Relaxed structures: TiN(001) on TaN(001) (rock salt structure)

The metal film is strained to fit the substrate, and the learned potential PET-MAD placed it. DFT then relaxed the substrate's upper half and the film's two nearest planes, with the rest of the film rigid.

The substrate's slab alone (32 N and 32 Ta atoms), relaxed in r2SCAN+rVV10:
64
Lattice="6.2042 6.2042 0 -6.2042 6.2042 0 0 0 27.1535" pbc="T T F"
N -1.56 1.561 5.5
N 1.542 1.561 5.5
N -4.662 4.663 5.5
N -1.56 4.663 5.5
N 1.542 4.663 5.5
N 4.644 4.663 5.5
N -1.56 7.765 5.5
N 1.542 7.765 5.5
Ta -0.009 0.008 5.83
Ta -3.111 3.111 5.83
Ta -0.009 3.111 5.83
Ta 3.093 3.111 5.83
Ta -3.111 6.213 5.83
Ta -0.009 6.213 5.83
Ta 3.093 6.213 5.83
Ta -0.009 9.315 5.83
N 0 0 7.877
Ta -1.551 1.551 7.877
Ta 1.551 1.551 7.877
N -3.102 3.102 7.877
N 0 3.102 7.877
N 3.102 3.102 7.877
Ta -4.653 4.653 7.877
Ta -1.551 4.653 7.877
Ta 1.551 4.653 7.877
Ta 4.653 4.653 7.877
N -3.102 6.204 7.877
N 0 6.204 7.877
N 3.102 6.204 7.877
Ta -1.551 7.755 7.877
Ta 1.551 7.755 7.877
N 0 9.306 7.877
N 1.548 1.731 10.049
N 1.551 4.478 10.047
N -1.548 4.84 10.046
N 4.653 4.83 10.04
N -1.55 7.583 10.045
N 4.653 7.58 10.042
N 1.555 7.938 10.048
N 1.552 10.683 10.047
Ta -2.936 3.109 10.166
Ta -0.162 3.107 10.172
Ta -6.047 6.206 10.176
Ta -3.259 6.208 10.171
Ta 0.159 6.21 10.173
Ta 2.943 6.206 10.172
Ta -2.944 9.306 10.176
Ta -0.159 9.307 10.183
Ta -1.556 1.566 12.125
Ta -1.557 4.621 12.124
Ta -4.653 4.697 12.128
Ta 1.553 4.7 12.125
Ta -4.663 7.715 12.129
Ta 1.552 7.72 12.128
Ta -1.551 7.783 12.129
Ta -1.553 10.833 12.121
N 0.019 3.104 12.461
N 3.076 3.104 12.465
N -3.083 6.208 12.483
N -0.024 6.204 12.483
N 3.122 6.206 12.492
N 6.183 6.204 12.497
N 0.023 9.309 12.474
N 3.078 9.306 12.46

The substrate's slab alone (32 N and 32 Ta atoms), relaxed in r2SCAN+rVV10:
64
Lattice="6.2042 6.2042 0 -6.2042 6.2042 0 0 0 27.1535" pbc="T T F"
N -1.56 1.561 5.5
N 1.542 1.561 5.5
N -4.662 4.663 5.5
N -1.56 4.663 5.5
N 1.542 4.663 5.5
N 4.644 4.663 5.5
N -1.56 7.765 5.5
N 1.542 7.765 5.5
Ta -0.009 0.008 5.83
Ta -3.111 3.111 5.83
Ta -0.009 3.111 5.83
Ta 3.093 3.111 5.83
Ta -3.111 6.213 5.83
Ta -0.009 6.213 5.83
Ta 3.093 6.213 5.83
Ta -0.009 9.315 5.83
N 0 0 7.877
Ta -1.551 1.551 7.877
Ta 1.551 1.551 7.877
N -3.102 3.102 7.877
N 0 3.102 7.877
N 3.102 3.102 7.877
Ta -4.653 4.653 7.877
Ta -1.551 4.653 7.877
Ta 1.551 4.653 7.877
Ta 4.653 4.653 7.877
N -3.102 6.204 7.877
N 0 6.204 7.877
N 3.102 6.204 7.877
Ta -1.551 7.755 7.877
Ta 1.551 7.755 7.877
N 0 9.306 7.877
N -1.376 1.725 10.035
N 1.725 1.726 10.034
N -4.478 4.828 10.034
N -1.377 4.827 10.034
N 1.726 4.828 10.034
N 4.828 4.828 10.034
N -1.376 7.93 10.034
N 1.725 7.93 10.034
Ta 0.155 0.156 10.25
Ta -2.946 3.258 10.25
Ta 3.258 3.258 10.25
Ta 0.155 6.36 10.25
Ta 0.156 3.258 10.25
Ta -2.947 6.36 10.251
Ta 3.258 6.36 10.251
Ta 0.156 9.463 10.25
Ta -1.652 4.555 12.178
Ta 1.45 4.551 12.178
Ta 4.552 4.555 12.178
Ta -4.75 7.653 12.177
Ta -1.648 7.656 12.178
Ta 1.455 7.653 12.177
Ta 4.556 7.656 12.178
Ta 1.45 10.755 12.178
N -0.062 3.039 12.519
N 3.04 3.039 12.519
N -3.164 6.141 12.519
N -0.062 6.142 12.519
N 3.04 6.141 12.519
N 6.143 6.142 12.519
N -0.062 9.243 12.519
N 3.04 9.244 12.519

The strained film alone (36 N and 36 Ti atoms), relaxed in r2SCAN+rVV10:
72
Lattice="6.2042 6.2042 0 -6.2042 6.2042 0 0 0 27.1535" pbc="T T F"
N 0.102 4 14.641
N -1.966 6.069 14.641
N 2.17 6.069 14.641
N -4.034 8.137 14.641
N 0.102 8.137 14.641
N 4.238 8.137 14.641
N -1.966 10.205 14.641
N 2.17 10.205 14.641
N 0.102 12.273 14.641
Ti 0.102 1.932 14.809
Ti -1.966 4.001 14.809
Ti 2.17 4.001 14.809
Ti -4.034 6.069 14.809
Ti 0.102 6.069 14.809
Ti 4.238 6.069 14.809
Ti -1.966 8.137 14.809
Ti 2.17 8.137 14.809
Ti 0.102 10.205 14.809
N 0.102 1.933 16.826
N -1.966 4.001 16.826
Ti 0.102 4.001 16.828
N 2.17 4.001 16.826
N -4.034 6.069 16.826
Ti -1.966 6.069 16.828
N 0.102 6.069 16.826
Ti 2.17 6.069 16.828
N 4.238 6.069 16.826
Ti -4.034 8.137 16.828
N -1.966 8.137 16.826
Ti 0.102 8.137 16.828
N 2.17 8.137 16.826
Ti 4.238 8.137 16.828
Ti -1.966 10.205 16.828
N 0.102 10.205 16.826
Ti 2.17 10.205 16.828
Ti 0.102 12.273 16.828
Ti 0.102 1.932 18.968
Ti -1.966 4 18.968
N 0.102 4 18.968
Ti 2.17 4 18.968
Ti -4.035 6.068 18.968
N -1.967 6.068 18.968
Ti 0.102 6.068 18.968
N 2.17 6.068 18.968
Ti 4.238 6.068 18.968
N -4.035 8.136 18.968
Ti -1.967 8.136 18.968
N 0.102 8.136 18.968
Ti 2.17 8.136 18.968
N 4.238 8.136 18.968
N -1.967 10.204 18.968
Ti 0.102 10.204 18.968
N 2.17 10.204 18.968
N 0.102 12.272 18.968
N 0.102 1.932 21.08
N -1.966 4 21.08
Ti 0.102 4 21.08
N 2.17 4 21.08
N -4.035 6.068 21.08
Ti -1.967 6.068 21.08
N 0.102 6.068 21.08
Ti 2.17 6.068 21.08
N 4.238 6.068 21.08
Ti -4.035 8.136 21.08
N -1.967 8.136 21.08
Ti 0.102 8.136 21.08
N 2.17 8.136 21.08
Ti 4.238 8.136 21.08
Ti -1.967 10.204 21.08
N 0.102 10.204 21.08
Ti 2.17 10.204 21.08
Ti 0.102 12.272 21.08
